Relaxed structures from a DFT study of gaseous Co(O)H2; name: dihydridooxocobalt

They can include metastable forms and fragments. An ion may have rearranged or come apart. Learned potentials proposed many of the starting structures.

The neutral form of Co(O)H2 (1 Co, 2 H and 1 O atoms, doublet), relaxed in ωB97X-D3(BJ):
4
pbc="F F F"
Co -0.379 -0.052 -0.27
O 0.84 -0.806 -0.825
H 0.054 1.306 -0.02
H -0.514 -0.448 1.115

The cation of Co(O)H2 (1 Co, 2 H and 1 O atoms, charge +1, triplet), relaxed in ωB97X-D3(BJ):
4
pbc="F F F"
Co 0.184 -1.726 -0.481
O -0.022 0.213 0.06
H 0.619 0.916 -0.094
H -0.781 0.597 0.515

The anion of Co(O)H2 (1 Co, 2 H and 1 O atoms, charge -1, triplet), relaxed in ωB97X-D3(BJ):
4
pbc="F F F"
Co 0.006 -0.189 0.023
O 0.895 -0.728 -1.216
H -0.017 1.277 -0.189
H -0.884 -0.359 1.382
